Relaxed structures from a DFT study of a vacancy of Ga in Ga2O3 (C2/m)

They can include metastable forms and reference structures, such as a clean host or a free molecule. Learned potentials proposed many of the starting structures, and made any amorphous part.

A periodic cell (Ga67O102, charge +1, net moment 2 μB), relaxed in HSE06:
169
Lattice="-3.3507 -4.5598 -11.2842 -1.3888 -12.1593 5.641 -10.8679 6.0797 -5.6454" pbc="T T T"
Ga -13.53 -1.369 -15.335
O -13.09 -4.573 -13.497
O -13.112 -1.491 -13.547
O -13.033 1.519 -13.492
Ga -10.151 -0.011 -12.984
Ga -10.143 -3.052 -12.949
O -9.145 -4.559 -12.658
O -9.169 -1.521 -12.68
Ga -13.405 -3.042 -12.385
Ga -13.436 -6.099 -12.318
Ga -13.44 -0.043 -12.329
O -11.524 -3.033 -11.683
O -11.527 0.008 -11.71
O -11.521 -6.079 -11.648
O -5.374 -4.492 -11.449
O -13.568 -1.526 -10.953
O -13.556 -7.6 -10.903
O -7.466 -6.081 -10.918
O -13.574 -4.573 -10.925
O -7.478 -3.007 -10.915
Ga -11.703 -4.58 -10.256
Ga -11.681 -1.551 -10.268
Ga -11.68 1.433 -10.295
Ga -11.725 -10.639 -10.244
Ga -11.705 -7.597 -10.243
Ga -5.612 -6.018 -10.184
O -3.68 -6.029 -10.232
Ga -5.644 -3.026 -10.14
O -9.794 -7.608 -9.916
O -9.801 -4.56 -9.907
O -9.783 -1.513 -9.93
O -9.773 1.503 -9.947
Ga -8.793 -9.126 -9.632
Ga -8.811 -6.08 -9.629
Ga -8.81 -3.042 -9.627
Ga -8.77 -0.008 -9.633
O -12.059 2.947 -9.188
O -12.015 -12.165 -9.116
O -12.048 -9.137 -9.109
O -5.884 -7.574 -9.081
O -12.036 -6.082 -9.056
O -12.033 -3.049 -9.105
O -12.028 -0.035 -9.105
O -6.032 -4.549 -8.978
O -5.951 -1.482 -9.041
O -8.311 -12.156 -7.863
O -8.332 -9.118 -7.855
O -8.36 -6.079 -7.853
O -8.376 -3.024 -7.843
O -8.368 0.042 -7.844
O -11.178 4.905 -7.478
Ga -11.535 -9.134 -7.36
Ga -11.521 -3.017 -7.359
Ga -11.779 3.006 -7.408
Ga -5.415 -10.68 -7.293
Ga -5.431 -7.612 -7.311
Ga -11.565 -6.082 -7.293
Ga -5.452 -4.553 -7.268
Ga -5.447 -1.503 -7.286
Ga -11.565 0.024 -7.326
O -4.446 -6.072 -7.061
O -10.638 1.601 -7.058
O -4.467 -12.224 -7.025
O -10.565 -10.648 -7.036
O -4.451 -9.134 -7.008
O -10.59 -7.607 -7.014
O -10.6 -4.555 -6.976
O -4.458 -3.029 -6.993
O -10.577 -1.49 -7.027
Ga -8.642 -13.672 -6.686
Ga -8.646 -10.647 -6.699
Ga -8.656 -7.602 -6.704
Ga -8.663 -4.554 -6.698
Ga -2.58 -3.025 -6.681
Ga -8.671 -1.494 -6.69
Ga -8.715 1.554 -6.676
O -12.915 -9.169 -6.089
O -6.786 -13.661 -5.995
O -6.761 -10.638 -6.001
O -6.767 -7.598 -6.01
O -6.792 -4.552 -5.979
O -6.795 -1.505 -6
O -6.789 1.545 -6.023
O -12.871 -6.085 -5.88
Ga -4.737 -16.552 -5.499
O -8.823 -12.144 -5.287
O -8.814 -9.118 -5.289
O -8.83 -6.088 -5.307
O -2.72 -4.576 -5.305
O -8.842 -3.034 -5.276
O -8.847 0.035 -5.288
O -8.812 3.086 -5.336
O -2.669 -1.494 -5.221
Ga -13.032 -7.756 -4.716
Ga -6.916 -12.167 -4.605
Ga -6.915 -9.131 -4.608
Ga -6.942 -6.081 -4.595
Ga -6.956 -3.037 -4.579
Ga -6.951 0.005 -4.598
Ga -6.921 3.019 -4.597
O -11.17 -7.632 -4.32
O -5.021 -6.084 -4.293
O -5.031 -3.035 -4.269
O -11.159 -1.491 -4.289
O -5.027 0.008 -4.272
O -11.137 1.598 -4.292
O -5.105 -15.235 -4.214
O -5.014 -12.205 -4.228
O -5.005 -9.147 -4.246
O -11.185 -4.561 -4.235
Ga -10.189 -6.096 -4.053
Ga -4.04 -13.774 -3.966
Ga -4.027 -10.685 -3.96
Ga -10.168 -9.146 -4.027
Ga -4.037 -7.609 -4.003
Ga -4.042 -4.56 -3.982
Ga -10.177 -3.011 -3.984
Ga -10.191 0.056 -3.987
Ga -4.063 -1.517 -3.948
O -7.276 -10.636 -3.437
O -7.244 -7.612 -3.438
O -7.274 -4.565 -3.432
O -7.279 -1.509 -3.434
O -7.277 1.52 -3.44
O -9.647 -6.108 -2.324
O -3.594 -13.673 -2.167
O -3.557 -10.654 -2.168
O -9.817 -9.069 -2.226
O -3.582 -7.576 -2.224
O -3.56 -4.534 -2.215
O -9.698 -3.036 -2.223
O -3.543 -1.509 -2.194
O -3.536 1.518 -2.197
Ga -6.827 -10.638 -1.665
Ga -6.707 -7.595 -1.69
Ga -6.818 -4.56 -1.661
Ga -6.82 -1.496 -1.655
O -5.792 -9.144 -1.361
O -5.787 -6.054 -1.381
O -5.846 -3.031 -1.378
O -5.84 -12.151 -1.338
O -11.908 -4.622 -1.235
Ga -3.903 -9.085 -1.089
Ga -9.781 -7.567 -1.104
Ga -10.01 -4.583 -1.137
Ga -3.943 -12.157 -1.013
Ga -3.889 -6.047 -1.048
Ga -3.96 -3.024 -1.025
Ga -3.826 0.018 -1.024
O -2.019 -9.077 -0.422
O -8.044 -7.604 -0.379
O -2.027 -6.064 -0.366
O -8.175 -4.594 -0.382
O -2.094 -3.058 -0.383
O -10.291 -6.174 0.128
O -4.017 -10.698 0.441
O -4.065 -7.612 0.366
O -4.092 -4.56 0.368
Ga -2.125 -10.474 0.881
Ga -2.18 -4.521 1.043
Ga -2.201 -7.549 1.083
O -6.397 -9.131 1.365
O -6.434 -6.082 1.363
Ga -5.419 -10.642 1.687
Ga -5.434 -7.593 1.65
O -2.484 -9.148 2.203
O -2.521 -6.047 2.213
O -2.167 -12.694 2.782
Ga -2.077 -9.253 4.013

A periodic cell (Ga67O102, charge -1), relaxed in HSE06:
169
Lattice="-3.3507 -4.5598 -11.2842 -1.3888 -12.1593 5.641 -10.8679 6.0797 -5.6454" pbc="T T T"
Ga -13.527 -1.364 -15.333
O -13.091 -1.524 -13.559
O -13.095 -4.568 -13.491
O -12.974 1.426 -13.527
Ga -10.192 -0.004 -12.974
Ga -10.146 -3.049 -12.948
O -9.143 -4.556 -12.657
O -9.176 -1.514 -12.686
Ga -13.413 -3.029 -12.37
Ga -13.39 0.017 -12.441
Ga -13.438 -6.091 -12.318
O -11.519 -6.076 -11.651
O -11.517 -3.054 -11.678
O -11.492 -0.052 -11.644
O -5.379 -4.489 -11.448
O -13.566 -1.545 -10.967
O -13.556 -7.591 -10.909
O -7.465 -6.081 -10.914
O -13.58 -4.577 -10.922
O -7.481 -3.005 -10.916
O -3.691 -6.049 -10.263
Ga -11.7 -4.57 -10.261
Ga -11.69 -1.537 -10.277
Ga -11.714 1.433 -10.291
Ga -11.755 -10.636 -10.222
Ga -11.702 -7.589 -10.246
Ga -5.615 -6.019 -10.184
Ga -5.651 -3.025 -10.14
O -9.791 -7.605 -9.919
O -9.795 -4.561 -9.904
O -9.784 -1.52 -9.908
O -9.792 1.505 -9.937
Ga -8.802 -9.128 -9.632
Ga -8.807 -6.081 -9.626
Ga -8.808 -3.041 -9.623
Ga -8.786 -0.004 -9.633
O -12.068 2.951 -9.165
O -12.001 -12.179 -9.119
O -12.042 -9.117 -9.111
O -5.891 -7.577 -9.079
O -12.028 -6.074 -9.063
O -12.031 -3.045 -9.105
O -12.042 -0.037 -9.081
O -6.016 -4.551 -8.972
O -5.954 -1.482 -9.036
O -8.319 -12.151 -7.867
O -8.335 -9.122 -7.856
O -8.353 -6.083 -7.852
O -8.36 -3.024 -7.843
O -8.366 0.045 -7.845
Ga -11.515 -3.014 -7.361
Ga -11.769 3.009 -7.391
O -11.152 4.898 -7.44
Ga -5.426 -10.687 -7.29
Ga -11.566 -9.135 -7.349
Ga -5.438 -7.621 -7.304
Ga -11.561 -6.076 -7.296
Ga -5.404 -4.564 -7.266
Ga -5.425 -1.519 -7.282
Ga -11.563 0.022 -7.316
O -4.472 -12.229 -7.023
O -10.582 -10.647 -7.039
O -4.461 -9.145 -7.011
O -10.592 -7.609 -7.021
O -4.454 -6.105 -7.03
O -10.584 -4.55 -6.983
O -4.431 -3.031 -6.976
O -10.568 -1.489 -7.017
O -10.633 1.599 -7.043
Ga -2.502 -3.192 -6.909
Ga -8.654 -13.668 -6.693
Ga -8.666 -10.646 -6.699
Ga -8.665 -7.605 -6.703
Ga -8.646 -4.554 -6.699
Ga -8.661 -1.494 -6.691
Ga -8.713 1.556 -6.677
O -12.913 -9.138 -6.06
O -12.879 -2.984 -6.067
O -6.798 -13.654 -6.002
O -6.774 -10.64 -6.001
O -6.779 -7.609 -6.006
O -6.775 -4.553 -5.984
O -6.786 -1.504 -6
O -6.79 1.544 -6.024
O -12.859 -6.059 -5.891
Ga -4.721 -16.551 -5.465
O -8.836 -12.143 -5.287
O -8.83 -9.121 -5.289
O -8.829 -6.085 -5.308
O -2.707 -4.586 -5.287
O -8.831 -3.03 -5.278
O -8.844 0.036 -5.285
O -8.813 3.088 -5.339
O -2.647 -1.37 -5.158
Ga -13.064 -7.753 -4.711
Ga -6.928 -12.167 -4.605
Ga -6.924 -9.129 -4.607
Ga -6.936 -6.079 -4.598
Ga -6.942 -3.037 -4.582
Ga -6.949 0.006 -4.596
Ga -6.919 3.018 -4.598
O -11.185 -7.62 -4.314
O -5.026 -6.081 -4.273
O -5.026 -3.026 -4.255
O -11.158 -1.485 -4.284
O -5.035 0.016 -4.265
O -11.143 1.601 -4.293
O -5.124 -15.2 -4.239
O -5.024 -12.193 -4.234
O -5.013 -9.141 -4.246
O -11.178 -4.551 -4.233
Ga -10.191 -6.092 -4.054
Ga -4.043 -13.756 -3.978
Ga -4.031 -10.676 -3.954
Ga -10.191 -9.14 -4.03
Ga -4.024 -7.604 -4.018
Ga -4.027 -4.555 -3.995
Ga -10.168 -3.004 -3.988
Ga -4.048 -1.505 -3.951
Ga -10.19 0.064 -3.982
O -7.285 -10.637 -3.438
O -7.259 -7.61 -3.439
O -7.279 -4.562 -3.434
O -7.283 -1.509 -3.434
O -7.28 1.519 -3.44
O -9.648 -6.103 -2.323
O -3.586 -13.688 -2.181
O -3.56 -10.669 -2.166
O -9.821 -9.068 -2.23
O -3.591 -7.586 -2.225
O -3.574 -4.538 -2.213
O -9.696 -3.029 -2.224
O -3.551 -1.509 -2.185
O -3.535 1.521 -2.201
Ga -6.828 -10.645 -1.667
Ga -6.715 -7.597 -1.693
Ga -6.822 -4.56 -1.662
Ga -6.818 -1.494 -1.657
O -5.8 -9.146 -1.369
O -5.796 -6.057 -1.378
O -5.85 -3.031 -1.374
O -5.836 -12.154 -1.343
O -11.905 -4.625 -1.226
Ga -3.909 -9.1 -1.084
Ga -9.785 -7.565 -1.105
Ga -3.894 -6.055 -1.055
Ga -10.008 -4.576 -1.14
Ga -3.938 -12.186 -0.995
Ga -3.961 -3.03 -1.03
Ga -3.823 0.019 -1.026
O -8.05 -7.607 -0.382
O -2.03 -6.065 -0.361
O -8.18 -4.586 -0.383
O -2.103 -3.066 -0.381
O -10.283 -6.169 0.135
O -4.023 -10.649 0.422
O -4.072 -7.606 0.366
O -4.099 -4.564 0.37
Ga -2.122 -10.472 0.872
Ga -2.188 -4.523 1.046
Ga -2.204 -7.55 1.081
O -6.398 -9.131 1.36
O -6.449 -6.078 1.361
Ga -5.445 -7.587 1.646
Ga -5.413 -10.639 1.678
O -2.483 -9.149 2.204
O -2.528 -6.05 2.214
O -2.145 -12.695 2.826
Ga -2.08 -9.261 4.015

A periodic cell (Ga67O102, net moment 1 μB), relaxed in HSE06:
169
Lattice="-3.3507 -4.5598 -11.2842 -1.3888 -12.1593 5.641 -10.8679 6.0797 -5.6454" pbc="T T T"
O -13.082 -4.571 -13.5
O -13.101 -1.499 -13.506
O -13.022 1.517 -13.44
Ga -10.164 -0.003 -12.957
Ga -10.144 -3.051 -12.942
O -9.147 -4.56 -12.656
O -9.179 -1.516 -12.659
Ga -13.403 -3.055 -12.359
Ga -13.424 -6.102 -12.332
Ga -13.421 -0.039 -12.279
O -11.517 -6.069 -11.661
O -11.521 -3.028 -11.668
O -11.527 0.025 -11.67
O -5.361 -4.553 -11.485
O -13.558 -7.598 -10.924
O -7.48 -6.09 -10.926
O -13.574 -4.566 -10.935
O -7.461 -3.026 -10.92
O -13.569 -1.521 -10.923
Ga -11.699 -7.6 -10.254
Ga -11.695 -4.562 -10.258
Ga -11.785 -10.634 -10.23
Ga -5.651 -6.057 -10.22
O -3.637 -6.062 -10.175
Ga -5.626 -3.055 -10.165
Ga -11.678 -1.522 -10.238
Ga -11.679 1.524 -10.217
O -9.792 -7.602 -9.911
O -9.791 -4.55 -9.915
O -9.776 -1.506 -9.922
O -9.768 1.527 -9.922
Ga -8.813 -9.131 -9.63
Ga -8.817 -6.076 -9.63
Ga -8.8 -3.035 -9.63
Ga -8.773 0.008 -9.629
O -12.032 -12.165 -9.084
O -12.041 -9.115 -9.082
O -5.867 -7.584 -9.076
O -12.02 -6.075 -9.091
O -12.026 -3.036 -9.092
O -5.928 -1.512 -9.057
O -12.017 0.004 -9.083
O -11.984 3.075 -9.072
O -5.992 -4.583 -9.002
O -8.334 -12.149 -7.861
O -8.338 -9.12 -7.854
O -8.351 -6.08 -7.858
O -8.347 -3.028 -7.852
O -8.348 0.019 -7.847
Ga -5.42 -10.685 -7.3
Ga -11.552 -9.119 -7.322
Ga -5.42 -7.616 -7.302
Ga -11.552 -6.074 -7.328
Ga -5.443 -4.566 -7.278
Ga -11.558 -3.024 -7.321
Ga -5.438 -1.518 -7.295
Ga -11.561 0.035 -7.302
Ga -11.615 3.115 -7.281
O -4.424 -6.077 -7.06
O -4.46 -12.223 -7.027
O -10.577 -10.638 -7.014
O -4.447 -9.141 -7.01
O -10.582 -7.599 -6.995
O -10.581 -4.548 -7.013
O -4.447 -3.047 -7.012
O -10.584 -1.499 -7.024
O -10.602 1.576 -7.023
O -10.581 4.577 -6.754
Ga -8.65 -13.672 -6.694
Ga -8.659 -10.642 -6.693
Ga -8.658 -7.601 -6.701
Ga -8.663 -4.555 -6.702
Ga -8.671 -1.508 -6.693
Ga -8.685 1.536 -6.681
Ga -2.567 -3.006 -6.644
O -6.789 -13.673 -6.014
O -6.768 -10.643 -6.008
O -12.911 -9.135 -6.024
O -6.767 -7.601 -6.016
O -12.9 -6.093 -6.04
O -6.783 -4.562 -5.991
O -6.783 -1.521 -6.006
O -6.773 1.511 -6.015
Ga -4.741 -16.575 -5.644
O -8.824 -12.15 -5.283
O -8.825 -9.113 -5.279
O -8.823 -6.085 -5.302
O -8.832 -3.037 -5.285
O -2.694 -1.505 -5.253
O -8.836 0.008 -5.284
O -8.783 3.023 -5.278
O -2.702 -4.547 -5.245
Ga -13.046 -7.623 -4.653
Ga -6.916 -12.183 -4.611
Ga -6.927 -9.136 -4.603
Ga -6.942 -6.087 -4.595
Ga -6.95 -3.038 -4.588
Ga -6.943 0.004 -4.6
Ga -6.925 3.032 -4.594
O -5.099 -15.275 -4.309
O -5.013 -12.228 -4.257
O -5.016 -9.15 -4.271
O -5.02 -6.095 -4.298
O -11.162 -4.558 -4.276
O -5.03 -3.041 -4.276
O -11.159 -1.501 -4.29
O -5.026 0.002 -4.274
O -11.138 1.572 -4.275
O -11.178 -7.588 -4.232
Ga -4.049 -13.813 -3.999
Ga -4.046 -10.693 -3.99
Ga -10.169 -9.115 -3.99
Ga -4.048 -7.622 -3.974
Ga -10.162 -6.072 -4.013
Ga -4.057 -4.568 -3.964
Ga -10.178 -3.022 -3.997
Ga -4.058 -1.521 -3.961
Ga -10.183 0.03 -3.99
Ga -10.125 3.109 -4.009
O -7.265 -10.655 -3.445
O -7.249 -7.615 -3.444
O -7.263 -4.565 -3.438
O -7.269 -1.514 -3.439
O -7.268 1.515 -3.431
O -9.615 -6.105 -2.288
O -3.615 -13.707 -2.207
O -3.584 -10.642 -2.212
O -9.733 -9.104 -2.212
O -3.583 -7.599 -2.204
O -3.591 -4.563 -2.199
O -9.685 -3.033 -2.237
O -3.57 -1.523 -2.2
O -3.571 1.526 -2.209
Ga -6.823 -10.648 -1.668
Ga -6.799 -7.603 -1.667
Ga -6.812 -4.564 -1.661
Ga -6.811 -1.503 -1.66
O -5.832 -12.164 -1.364
O -5.825 -9.131 -1.371
O -5.82 -6.082 -1.381
O -5.838 -3.037 -1.381
O -11.9 -4.635 -1.34
Ga -3.919 -12.161 -1.078
Ga -3.922 -9.118 -1.057
Ga -9.958 -7.577 -1.067
Ga -9.985 -4.575 -1.128
Ga -3.826 0.01 -1.059
Ga -3.917 -6.077 -1.032
Ga -3.944 -3.042 -1.04
O -2.037 -9.116 -0.377
O -8.129 -7.613 -0.363
O -2.035 -6.071 -0.358
O -8.151 -4.551 -0.372
O -2.086 -3.054 -0.364
O -10.249 -6.074 0.196
O -4.073 -10.662 0.373
O -4.087 -7.602 0.371
O -4.102 -4.569 0.377
Ga -2.179 -10.591 0.999
Ga -2.189 -4.545 1.043
Ga -2.207 -7.588 1.071
O -6.411 -9.122 1.368
O -6.465 -6.079 1.366
Ga -5.428 -10.638 1.663
Ga -5.455 -7.581 1.652
O -2.584 -12.149 2.152
O -2.512 -9.13 2.207
O -2.522 -6.065 2.209
Ga -2.076 -9.247 3.995

A periodic cell (Ga67O102, charge -1, net moment 2 μB), relaxed in HSE06:
169
Lattice="-3.3507 -4.5598 -11.2842 -1.3888 -12.1593 5.641 -10.8679 6.0797 -5.6454" pbc="T T T"
Ga -13.56 -1.498 -15.279
Ga -13.552 1.508 -15.28
O -13.067 -4.544 -13.51
O -13.078 -1.51 -13.508
O -13.085 1.514 -13.501
Ga -10.161 -3.151 -12.93
Ga -10.152 0.006 -12.94
O -9.213 -1.555 -12.666
O -9.136 -4.614 -12.569
Ga -13.311 -6.078 -12.379
Ga -13.408 -3.03 -12.351
Ga -13.402 -0.004 -12.335
O -5.375 -4.539 -11.656
O -11.536 -3.051 -11.658
O -11.507 -0.009 -11.65
O -11.499 -6.079 -11.559
Ga -9.507 -6.07 -11.365
O -7.471 -6.071 -11.089
O -13.621 -7.604 -10.947
O -13.615 -4.555 -10.946
O -7.437 -3.041 -10.916
O -13.566 -1.517 -10.929
Ga -5.574 -3.04 -10.253
Ga -11.661 1.477 -10.251
Ga -11.675 -10.6 -10.229
Ga -11.801 -7.582 -10.228
Ga -5.682 -6.075 -10.229
Ga -11.797 -4.58 -10.23
Ga -11.659 -1.567 -10.242
O -9.762 -10.534 -9.9
O -9.845 -7.446 -9.903
O -3.695 -6.074 -9.923
O -9.842 -4.714 -9.903
O -9.753 -1.632 -9.899
O -9.754 1.466 -9.908
Ga -8.786 -8.949 -9.621
Ga -8.777 -3.217 -9.623
Ga -8.794 -0.087 -9.629
O -12.005 -12.131 -9.074
O -12.066 -9.104 -9.07
O -5.907 -7.595 -9.073
O -5.909 -4.552 -9.08
O -12.069 -3.059 -9.073
O -5.885 -1.511 -9.094
O -11.996 -0.041 -9.088
O -11.996 2.986 -9.074
O -12.003 -6.079 -9.03
Ga -10.283 -6.088 -8.286
O -8.285 -9.104 -7.857
O -8.281 -3.067 -7.857
O -8.338 -0.023 -7.851
O -8.363 -12.15 -7.849
O -8.445 -6.086 -7.765
Ga -5.422 -13.664 -7.291
Ga -5.419 -10.648 -7.299
Ga -11.545 -9.02 -7.308
Ga -5.446 -7.596 -7.302
Ga -5.428 -4.558 -7.317
Ga -11.556 -3.161 -7.308
Ga -5.434 -1.518 -7.327
Ga -11.564 -0.062 -7.305
Ga -11.554 3.004 -7.291
O -10.495 -7.566 -7.062
O -10.494 -4.603 -7.062
O -4.413 -12.157 -7.019
O -10.591 -10.6 -7.015
O -4.452 -9.112 -7.02
O -4.451 -6.08 -7.012
O -4.446 -3.036 -7.012
O -10.586 -1.589 -7.017
O -10.578 1.473 -7.009
O -10.577 4.536 -7.027
Ga -8.697 -13.685 -6.685
Ga -8.676 -10.619 -6.719
Ga -2.521 -3.042 -6.705
Ga -8.669 -1.553 -6.721
Ga -8.673 1.505 -6.697
Ga -8.622 -7.612 -6.636
Ga -8.622 -4.562 -6.64
O -6.784 -13.667 -6.019
O -6.778 -10.645 -6.013
O -12.898 -9.116 -6.01
O -6.755 -7.6 -5.972
O -6.743 -4.552 -5.986
O -6.766 -1.514 -6.03
O -6.781 1.53 -6.018
O -13.002 -6.078 -5.9
O -8.845 -12.171 -5.287
O -8.811 -9.132 -5.263
O -2.689 -4.56 -5.282
O -8.795 -3.009 -5.253
O -2.679 -1.511 -5.304
O -8.82 -0.014 -5.273
O -8.834 3.04 -5.269
O -8.782 -6.062 -5.173
Ga -6.962 -12.154 -4.619
Ga -6.932 -9.112 -4.584
Ga -13.054 -7.669 -4.568
Ga -6.89 -3.061 -4.628
Ga -6.916 0.052 -4.649
Ga -6.951 3.067 -4.567
Ga -6.936 -6.07 -4.522
O -5.053 -15.205 -4.28
O -5.054 -12.153 -4.271
O -5.028 -9.105 -4.269
O -11.151 -7.642 -4.286
O -5.016 -6.068 -4.266
O -11.159 -4.55 -4.292
O -5.008 -3.012 -4.262
O -11.154 -1.517 -4.284
O -5.03 0.022 -4.268
O -11.17 1.526 -4.28
Ga -4.081 -13.682 -4.002
Ga -4.067 -10.636 -3.993
Ga -10.164 -9.164 -3.98
Ga -4.029 -7.59 -3.976
Ga -10.203 -6.094 -4.003
Ga -4.03 -4.548 -3.984
Ga -10.171 -3.038 -3.991
Ga -4.02 -1.488 -4.006
Ga -10.182 0.012 -3.994
O -7.339 -1.499 -3.502
O -7.28 -10.634 -3.441
O -7.258 -7.603 -3.403
O -7.219 -4.511 -3.408
O -7.243 1.518 -3.435
O -3.436 -1.505 -2.296
O -3.624 -13.681 -2.228
O -3.626 -10.625 -2.213
O -9.723 -9.136 -2.201
O -3.61 -7.578 -2.193
O -9.752 -6.092 -2.217
O -3.562 -4.555 -2.216
O -9.714 -3.052 -2.222
O -3.574 1.542 -2.227
Ga -6.823 -10.612 -1.672
Ga -6.811 -7.547 -1.631
Ga -6.808 -4.413 -1.622
O -5.854 -12.146 -1.369
O -5.843 -9.094 -1.359
O -5.855 -6.006 -1.365
O -11.971 -4.563 -1.394
O -5.775 -2.957 -1.277
Ga -3.947 -12.156 -1.115
Ga -10.06 -4.57 -1.065
Ga -3.866 -3.004 -1.108
Ga -3.874 -0.01 -1.11
Ga -3.927 -9.103 -1.044
Ga -10.052 -7.601 -1.045
Ga -3.951 -6.047 -1.027
O -2.041 -9.131 -0.362
O -8.17 -7.582 -0.354
O -2.042 -6.091 -0.366
O -8.192 -4.544 -0.367
O -2.024 -3.06 -0.359
O -4.089 -10.631 0.364
O -4.1 -7.584 0.368
O -10.232 -6.084 0.362
O -4.084 -4.555 0.38
Ga -2.202 -7.58 1.036
Ga -2.199 -10.587 1.078
Ga -2.222 -4.552 1.053
O -6.42 -9.069 1.359
Ga -5.442 -10.595 1.65
Ga -5.452 -7.519 1.658
O -2.507 -12.168 2.186
O -2.539 -9.091 2.216
O -2.523 -6.081 2.21
Ga -2.078 -12.176 3.98

A periodic cell (Ga67O102, charge -2, net moment 1 μB), relaxed in HSE06:
169
Lattice="-3.3507 -4.5598 -11.2842 -1.3888 -12.1593 5.641 -10.8679 6.0797 -5.6454" pbc="T T T"
Ga -13.542 -1.366 -15.297
O -13.078 -4.569 -13.501
O -13.108 -1.505 -13.501
O -12.998 1.506 -13.42
Ga -10.128 -3.056 -12.938
Ga -10.174 -0.001 -12.948
O -9.128 -4.562 -12.648
O -9.183 -1.511 -12.648
Ga -13.399 -3.051 -12.365
Ga -13.413 -6.104 -12.334
Ga -13.433 -0.045 -12.282
O -11.502 -6.06 -11.669
O -11.51 -3.033 -11.665
O -11.529 0 -11.66
O -5.374 -4.564 -11.486
O -13.542 -7.582 -10.92
O -7.455 -6.106 -10.918
O -13.565 -4.563 -10.94
O -7.453 -3.013 -10.919
O -13.572 -1.532 -10.912
Ga -11.68 -4.554 -10.257
Ga -11.799 -10.639 -10.232
Ga -11.69 -7.598 -10.25
Ga -5.605 -6.061 -10.172
Ga -5.607 -3.073 -10.171
Ga -11.674 -1.51 -10.233
Ga -11.688 1.557 -10.224
O -3.707 -5.983 -9.968
O -9.778 -7.598 -9.915
O -9.77 -4.549 -9.916
O -9.767 -1.507 -9.914
O -9.769 1.525 -9.922
Ga -8.812 -9.132 -9.632
Ga -8.79 -6.076 -9.631
Ga -8.781 -3.033 -9.624
Ga -8.774 0.012 -9.621
O -12.023 -12.167 -9.078
O -12.027 -9.112 -9.081
O -5.917 -7.615 -9.06
O -11.996 -6.066 -9.1
O -12.01 -3.029 -9.086
O -5.922 -1.517 -9.061
O -12.01 0.018 -9.084
O -12.002 3.072 -9.06
O -6.059 -4.568 -8.989
O -8.349 -12.148 -7.862
O -8.342 -9.124 -7.856
O -8.354 -6.08 -7.85
O -8.351 -3.02 -7.841
O -8.344 0.022 -7.84
Ga -5.418 -10.702 -7.313
Ga -11.576 -9.117 -7.306
Ga -5.431 -7.633 -7.301
Ga -11.557 -6.069 -7.325
Ga -5.448 -4.576 -7.288
Ga -11.571 -3.014 -7.299
Ga -5.425 -1.524 -7.301
Ga -11.557 0.064 -7.305
Ga -11.546 3.2 -7.273
O -4.451 -12.231 -7.028
O -10.583 -10.637 -7.014
O -4.45 -9.155 -7.01
O -10.58 -7.601 -7.026
O -4.452 -6.094 -7.014
O -10.578 -4.54 -7.024
O -4.451 -3.062 -7.026
O -10.587 -1.483 -7.023
O -10.588 1.596 -7.027
O -10.493 4.633 -6.919
Ga -8.651 -13.675 -6.692
Ga -8.666 -10.642 -6.695
Ga -8.671 -7.601 -6.697
Ga -8.67 -4.554 -6.693
Ga -2.558 -3.001 -6.653
Ga -8.675 -1.5 -6.685
Ga -8.686 1.552 -6.672
O -12.918 -6.096 -6.089
O -6.79 -13.667 -6.02
O -6.769 -10.649 -6.02
O -12.929 -9.18 -6.034
O -6.78 -7.609 -6.014
O -6.786 -4.561 -5.988
O -6.773 -1.517 -6.008
O -6.769 1.506 -6.011
O -8.827 -12.147 -5.28
O -8.825 -9.124 -5.285
O -8.837 -6.08 -5.295
O -8.826 -3.025 -5.28
O -2.722 -1.55 -5.314
O -8.829 0.008 -5.278
O -8.804 3.019 -5.26
O -2.716 -4.575 -5.243
Ga -6.914 -12.193 -4.619
Ga -6.933 -9.141 -4.608
Ga -6.96 -6.084 -4.593
Ga -6.936 -3.032 -4.591
Ga -6.925 0.006 -4.599
Ga -6.943 3.033 -4.594
Ga -13.108 -7.512 -4.497
O -5.1 -15.302 -4.336
O -5.013 -12.237 -4.279
O -5.021 -9.156 -4.286
O -11.167 -7.601 -4.295
O -5.035 -6.1 -4.28
O -11.161 -4.537 -4.294
O -5.021 -3.034 -4.274
O -11.15 -1.488 -4.286
O -5.007 0 -4.276
O -11.143 1.591 -4.266
Ga -4.061 -13.842 -4.029
Ga -4.048 -10.702 -4.007
Ga -10.177 -9.111 -3.993
Ga -4.057 -7.627 -3.971
Ga -10.208 -6.069 -4
Ga -4.064 -4.571 -3.963
Ga -10.181 -3.018 -3.995
Ga -4.016 -1.514 -3.975
Ga -10.182 0.055 -3.991
O -7.256 -10.663 -3.453
O -7.253 -7.619 -3.452
O -7.25 -4.555 -3.439
O -7.254 -1.51 -3.436
O -7.254 1.508 -3.425
O -9.56 -6.08 -2.306
O -3.621 -13.716 -2.243
O -3.582 -10.642 -2.241
O -9.678 -9.125 -2.23
O -3.591 -7.606 -2.203
O -3.604 -4.574 -2.196
O -9.677 -3.031 -2.236
O -3.584 -1.54 -2.201
O -3.593 1.537 -2.207
Ga -6.82 -10.648 -1.67
Ga -6.821 -7.604 -1.669
Ga -6.813 -4.561 -1.66
Ga -6.787 -1.505 -1.659
O -5.826 -12.165 -1.381
O -5.835 -9.124 -1.396
O -5.833 -6.087 -1.382
O -5.826 -3.042 -1.375
O -11.88 -4.633 -1.28
Ga -3.897 -12.168 -1.094
Ga -9.991 -7.571 -1.115
Ga -9.992 -4.584 -1.12
Ga -3.785 0 -1.074
Ga -3.92 -9.135 -1.049
Ga -3.923 -6.086 -1.028
Ga -3.915 -3.044 -1.032
O -2.042 -9.097 -0.362
O -8.144 -7.626 -0.368
O -2.033 -6.066 -0.366
O -8.145 -4.538 -0.37
O -2.052 -3.053 -0.367
Ga -12.258 -6.08 -0.018
O -10.221 -6.08 0.203
O -4.112 -10.602 0.306
O -4.097 -7.588 0.373
O -4.099 -4.575 0.374
Ga -2.181 -4.546 1.034
Ga -2.238 -10.681 1.121
Ga -2.2 -7.615 1.059
O -6.416 -9.132 1.37
O -6.469 -6.078 1.361
Ga -5.467 -7.588 1.648
Ga -5.394 -10.644 1.651
O -2.673 -12.131 2.128
O -2.523 -9.123 2.227
O -2.515 -6.079 2.197
Ga -2.06 -9.276 4.006
